Relaxed structures from a DFT study of Sc on Zn's site at the I1 stacking fault on (0001) in ZnO (P63mc)

They can include metastable forms and reference structures, such as a clean host or a free molecule. Learned potentials proposed many of the starting structures, and made any amorphous part.

A guest at one site (O108ScZn107, charge +1), relaxed in r2SCAN:
216
Lattice="9.7068 -5.6042 0 0 11.2085 0 -1.6178 0.934 23.4646" pbc="T T T"
Zn 8.085 -2.801 0
Zn 3.235 -0.031 0.027
Zn 6.474 -0.003 0.001
Zn 9.703 0.002 0
Zn 1.59 2.817 0.026
Zn 4.88 2.817 0.027
Zn 8.092 2.803 0
Zn 3.235 5.608 0.001
Zn 6.474 5.606 0
Zn 9.702 5.601 0.001
Zn 1.617 8.402 0
Zn 4.853 8.402 0
O 4.852 -2.801 1.967
O 8.09 -2.804 1.966
O 0.001 0 1.966
O 3.235 0.003 1.974
O 6.469 0 1.967
O 1.621 2.799 1.974
O 4.85 2.799 1.974
O 8.087 2.801 1.967
O 0.001 5.602 1.966
O 3.235 5.602 1.966
O 6.469 5.602 1.967
O 1.618 8.407 1.966
Zn 4.857 -0.937 2.617
Zn 8.089 -0.935 2.61
Zn -0.005 1.864 2.616
Zn 3.235 1.867 2.627
Zn 6.475 1.864 2.617
Zn 1.617 4.674 2.616
Zn 4.853 4.674 2.617
Zn 8.088 4.669 2.61
Zn 0 7.471 2.609
Zn 3.235 7.472 2.61
Zn 6.471 7.471 2.609
Zn 1.613 10.271 2.617
O 4.853 -0.935 4.583
O 8.088 -0.935 4.579
O 0 1.867 4.582
O 3.235 1.867 4.589
O 6.47 1.867 4.583
O 1.618 4.668 4.582
O 4.853 4.669 4.583
O 8.089 4.669 4.579
O 0 7.471 4.578
O 3.235 7.47 4.579
O 6.471 7.471 4.578
O 1.618 10.273 4.583
Zn 8.088 -2.803 5.218
Zn 3.235 -0.003 5.223
Zn 6.472 -0.002 5.22
Zn 1.616 2.802 5.224
Zn 4.854 2.802 5.223
Zn 8.09 2.801 5.218
Zn -0.001 5.603 5.218
Zn 3.235 5.603 5.22
Zn 6.472 5.604 5.218
Zn 1.618 8.403 5.218
Zn 4.853 8.403 5.218
Zn -0.001 11.207 5.22
O 8.09 -2.804 7.19
O 0 -0.001 7.191
O 3.235 -0.001 7.194
O 6.471 -0.002 7.192
O 1.617 2.801 7.194
O 4.852 2.801 7.194
O 8.089 2.801 7.19
O 0 5.602 7.19
O 3.235 5.602 7.191
O 6.471 5.603 7.191
O 1.618 8.404 7.191
O 4.853 8.404 7.19
Zn 6.472 -3.737 7.821
Zn 4.853 -0.936 7.822
Zn 8.09 -0.936 7.822
Zn 0 1.867 7.826
Zn 3.235 1.867 7.826
Zn 6.471 1.867 7.822
Zn 1.617 4.669 7.826
Zn 4.853 4.669 7.823
Zn 8.089 4.669 7.822
Zn 0 7.469 7.821
Zn 3.235 7.47 7.822
Zn 1.617 10.272 7.823
O 6.474 -3.735 9.798
O 4.851 -0.934 9.798
O 8.089 -0.934 9.798
O 0.001 1.869 9.802
O 3.234 1.869 9.803
O 6.469 1.87 9.798
O 1.618 4.668 9.802
O 4.854 4.67 9.799
O 8.092 4.671 9.798
O -0.001 7.469 9.798
O 3.236 7.469 9.798
O 1.617 10.273 9.799
Zn 4.853 -2.803 10.42
Zn 8.091 -2.801 10.427
Zn 0.002 0 10.427
Zn 3.233 0 10.427
Zn 6.47 0 10.42
Zn 1.618 2.802 10.433
Zn 4.852 2.803 10.427
Zn 8.089 2.802 10.42
Zn 0 5.602 10.427
Zn 3.236 5.602 10.427
Zn 6.473 5.605 10.42
Zn 1.618 8.404 10.42
O 4.853 -2.801 12.406
O 8.093 -2.798 12.415
O 0.004 0.003 12.415
O 3.231 0.003 12.414
O 6.469 0.002 12.405
O 1.618 2.803 12.421
O 4.849 2.806 12.414
O 8.089 2.803 12.406
O -0.001 5.6 12.415
O 3.236 5.6 12.414
O 6.473 5.606 12.405
O 1.618 8.405 12.405
Zn 8.089 -4.669 13.024
Zn 3.235 -1.868 13.022
Zn 6.47 -1.866 13.022
Zn 1.618 0.938 13.044
Zn 4.853 0.935 13.024
Zn 8.087 0.935 13.022
Zn 0.002 3.736 13.045
Zn 3.233 3.736 13.044
Zn 6.472 3.738 13.022
Zn 1.618 6.539 13.024
Zn 4.855 6.539 13.022
Zn 0.001 9.34 13.022
O 8.088 -4.67 15.009
O 3.234 -1.868 15.006
O 6.47 -1.866 15.006
O 1.618 0.942 15.037
O 4.854 0.935 15.009
O 8.087 0.935 15.006
O 0.005 3.734 15.037
O 3.23 3.734 15.037
O 6.472 3.739 15.006
O 1.618 6.54 15.009
O 4.855 6.539 15.007
O 0 9.34 15.006
Zn 4.853 -2.801 15.617
Zn 8.08 -2.805 15.619
Zn 3.243 -0.005 15.619
Zn 6.472 0.001 15.621
Zn 4.862 2.8 15.618
Zn 8.089 2.803 15.617
Zn -0.002 5.615 15.619
Zn 3.237 5.615 15.619
Zn 6.47 5.605 15.621
Zn 1.617 8.408 15.621
Zn -0.008 11.204 15.618
Zn 1.618 2.803 15.662
O 4.853 -2.802 17.601
O 8.076 -2.806 17.611
O 3.245 -0.008 17.61
O 6.47 0.001 17.607
O 4.865 2.799 17.61
O 8.089 2.803 17.601
O -0.003 5.617 17.611
O 3.238 5.617 17.611
O 6.472 5.605 17.607
O 1.618 8.406 17.607
O -0.01 11.2 17.61
O 1.618 2.802 17.689
Zn 6.459 -1.863 18.222
Zn 1.618 0.89 18.182
Zn 4.858 0.932 18.227
Zn 8.079 0.942 18.222
Zn 6.483 3.741 18.222
Zn -0.038 3.759 18.182
Zn 3.273 3.758 18.182
Zn 1.617 6.544 18.227
Zn 4.863 6.547 18.222
Zn 8.084 6.536 18.227
Zn -0.002 9.328 18.222
Zn 3.237 9.328 18.222
O 8.104 -4.662 20.214
O 6.456 -1.856 20.206
O 1.617 0.904 20.209
O 4.837 0.943 20.214
O 8.071 0.94 20.205
O 6.485 3.748 20.205
O -0.027 3.751 20.209
O 3.262 3.751 20.209
O 1.617 6.52 20.214
O 4.871 6.544 20.206
O 0.003 9.322 20.205
O 3.231 9.322 20.205
Zn 4.853 -2.802 20.848
Zn 8.031 -2.804 20.849
Zn 3.265 -0.049 20.849
Zn 6.46 0.006 20.847
Sc 1.617 2.802 20.799
Zn 4.91 2.8 20.849
Zn 8.089 2.802 20.848
Zn 6.481 5.61 20.847
Zn -0.028 5.654 20.849
Zn 3.263 5.654 20.849
Zn 1.617 8.394 20.847
Zn -0.03 11.16 20.849
O 4.853 -2.803 22.819
O 8.094 -2.802 22.816
O 0.003 0.004 22.816
O 3.232 0.004 22.816
O 6.471 0 22.818
O 1.617 2.802 22.795
O 4.847 2.802 22.816
O 8.089 2.802 22.819
O 0.002 5.599 22.816
O 3.233 5.599 22.816
O 6.471 5.604 22.819
O 1.617 8.406 22.818

A guest at one site (O108ScZn107, charge +1), relaxed in r2SCAN:
216
Lattice="9.7068 -5.6042 0 0 11.2085 0 -1.6178 0.934 23.4646" pbc="T T T"
O 0 -0.001 1.937
O 4.853 -2.803 1.96
O 8.092 -2.807 1.958
O 3.229 -0.001 1.958
O 6.471 -0.001 1.961
O 1.614 2.797 1.958
O 4.853 2.802 1.96
O 8.091 2.807 1.958
O -0.001 5.604 1.96
O 3.235 5.604 1.961
O 6.476 5.603 1.958
O 1.615 8.411 1.958
Zn 6.467 -3.735 2.607
Zn 1.644 -0.95 2.634
Zn 4.856 -0.936 2.606
Zn 8.088 -0.931 2.606
Zn -0.001 1.898 2.634
Zn 3.239 1.87 2.608
Zn 6.468 1.865 2.606
Zn 1.618 4.674 2.606
Zn 4.849 4.668 2.606
Zn 8.062 4.654 2.634
Zn -0.001 7.468 2.608
Zn 3.238 7.47 2.606
O 6.472 -3.737 4.573
O 1.614 -0.933 4.581
O 4.851 -0.934 4.573
O 8.089 -0.936 4.573
O 0 1.864 4.581
O 3.234 1.867 4.573
O 6.472 1.869 4.573
O 1.617 4.668 4.573
O 4.855 4.67 4.573
O 8.092 4.672 4.581
O 0 7.473 4.573
O 3.234 7.473 4.573
Zn 4.853 -2.802 5.216
Zn 8.084 -2.8 5.223
Zn 0 0 5.235
Zn 3.239 0.002 5.224
Zn 6.471 0 5.215
Zn 1.622 2.804 5.223
Zn 4.853 2.802 5.217
Zn 8.089 2.797 5.223
Zn 0 5.603 5.217
Zn 3.235 5.604 5.216
Zn 6.467 5.606 5.223
Zn 1.617 8.401 5.224
O 4.854 -2.803 7.185
O 8.089 -2.803 7.189
O -0.001 0 7.196
O 3.235 0 7.189
O 6.471 -0.001 7.184
O 1.617 2.801 7.189
O 4.853 2.802 7.185
O 8.089 2.802 7.189
O 0 5.604 7.185
O 3.235 5.604 7.184
O 6.471 5.604 7.189
O 1.617 8.406 7.189
Zn 6.47 -3.736 7.827
Zn 1.619 -0.935 7.83
Zn 4.854 -0.935 7.825
Zn 8.089 -0.934 7.824
Zn 0 1.87 7.831
Zn 3.236 1.868 7.827
Zn 6.47 1.867 7.825
Zn 1.618 4.671 7.825
Zn 4.852 4.669 7.824
Zn 8.087 4.669 7.831
Zn -0.001 7.471 7.827
Zn 3.237 7.471 7.825
O 6.471 -3.736 9.798
O 1.617 -0.934 9.801
O 4.853 -0.935 9.796
O 8.089 -0.936 9.796
O 0 1.868 9.801
O 3.236 1.869 9.798
O 6.472 1.867 9.796
O 1.619 4.67 9.796
O 4.854 4.671 9.796
O 8.089 4.67 9.801
O -0.001 7.471 9.798
O 3.235 7.473 9.796
Zn 4.853 -2.802 10.431
Zn 8.088 -2.803 10.432
Zn -0.001 0 10.434
Zn 3.235 0.001 10.43
Zn 6.471 -0.002 10.428
Zn 1.618 2.802 10.431
Zn 4.855 2.803 10.429
Zn 8.089 2.801 10.431
Zn 0 5.602 10.429
Zn 3.237 5.605 10.428
Zn 6.471 5.605 10.432
Zn 1.617 8.406 10.43
O 4.854 -2.803 12.412
O 8.089 -2.805 12.414
O -0.002 0.001 12.415
O 3.234 0.001 12.411
O 6.471 -0.003 12.41
O 1.617 2.801 12.413
O 4.856 2.803 12.41
O 8.089 2.803 12.413
O 0 5.601 12.41
O 3.238 5.605 12.41
O 6.473 5.605 12.414
O 1.616 8.407 12.411
Zn 8.089 -4.67 13.045
Zn 3.235 -1.868 13.031
Zn 6.473 -1.87 13.039
Zn 1.616 0.933 13.039
Zn 4.854 0.934 13.031
Zn 8.089 0.933 13.031
Zn -0.002 3.734 13.039
Zn 3.236 3.736 13.031
Zn 6.472 3.739 13.039
Zn 1.618 6.538 13.031
Zn 4.855 6.538 13.039
Zn -0.001 9.342 13.039
O 8.089 -4.67 15.028
O 3.237 -1.869 15.012
O 6.475 -1.871 15.021
O 1.613 0.931 15.021
O 4.853 0.934 15.012
O 8.089 0.935 15.011
O -0.005 3.733 15.021
O 3.234 3.735 15.011
O 6.471 3.741 15.021
O 1.618 6.538 15.012
O 4.857 6.536 15.021
O 0 9.345 15.021
Zn 4.853 -2.802 15.629
Zn -0.003 0.001 15.65
Zn 3.236 -0.001 15.627
Zn 6.472 0.001 15.627
Zn 1.618 2.802 15.629
Zn 4.852 2.802 15.627
Zn 8.089 2.802 15.629
Zn -0.001 5.605 15.627
Zn 3.235 5.603 15.627
Zn 1.619 8.406 15.627
Zn 8.089 -2.805 15.65
Zn 6.473 5.605 15.65
O 4.852 -2.801 17.614
O 8.089 -2.809 17.643
O -0.006 0.003 17.643
O 3.236 -0.001 17.611
O 6.472 0.001 17.611
O 1.619 2.803 17.614
O 4.852 2.802 17.611
O 8.089 2.801 17.614
O -0.001 5.605 17.611
O 3.235 5.603 17.611
O 6.477 5.607 17.643
O 1.619 8.406 17.611
Zn 3.234 -1.868 18.226
Zn 6.463 -1.862 18.224
Zn 1.627 0.938 18.224
Zn 4.853 0.934 18.222
Zn 8.089 0.933 18.226
Zn 0.008 3.742 18.224
Zn 3.237 3.737 18.226
Zn 6.47 3.726 18.224
Zn 1.618 6.538 18.222
Zn 4.844 6.542 18.224
Zn 0.001 9.331 18.224
Zn 8.089 -4.67 18.268
O 3.236 -1.869 20.212
O 6.461 -1.86 20.216
O 1.63 0.938 20.216
O 4.853 0.934 20.207
O 8.089 0.935 20.212
O 0.009 3.745 20.216
O 3.234 3.735 20.212
O 6.468 3.724 20.216
O 1.617 6.538 20.207
O 4.841 6.542 20.216
O 0.002 9.328 20.216
O 8.089 -4.67 20.295
Zn 4.848 -2.799 20.833
Zn 8.089 -2.758 20.788
Zn 0.038 -0.022 20.787
Zn 3.247 -0.005 20.827
Zn 6.469 0.013 20.827
Zn 1.622 2.805 20.833
Zn 4.843 2.794 20.827
Zn 8.089 2.796 20.833
Zn 0.001 5.617 20.827
Zn 3.223 5.599 20.827
Zn 6.433 5.582 20.787
Zn 1.628 8.398 20.827
O 4.869 -2.811 22.82
O 8.089 -2.772 22.815
O 0.026 -0.015 22.815
O 3.249 -0.013 22.811
O 6.475 0.018 22.811
O 1.602 2.793 22.819
O 4.835 2.796 22.811
O 8.089 2.82 22.819
O -0.004 5.623 22.811
O 3.221 5.591 22.811
O 6.445 5.589 22.815
O 1.635 8.4 22.811
Sc 8.089 -4.67 23.406
Zn 3.246 -1.874 23.453
Zn 6.441 -1.819 23.456
Zn 1.675 0.935 23.456
Zn 4.853 0.934 23.454
Zn 8.089 0.946 23.453
Zn 3.225 3.73 23.453
Zn 6.443 3.686 23.456
Zn 0.03 3.785 23.456
Zn 1.617 6.538 23.453
Zn 4.796 6.539 23.456
Zn 0.027 9.29 23.456
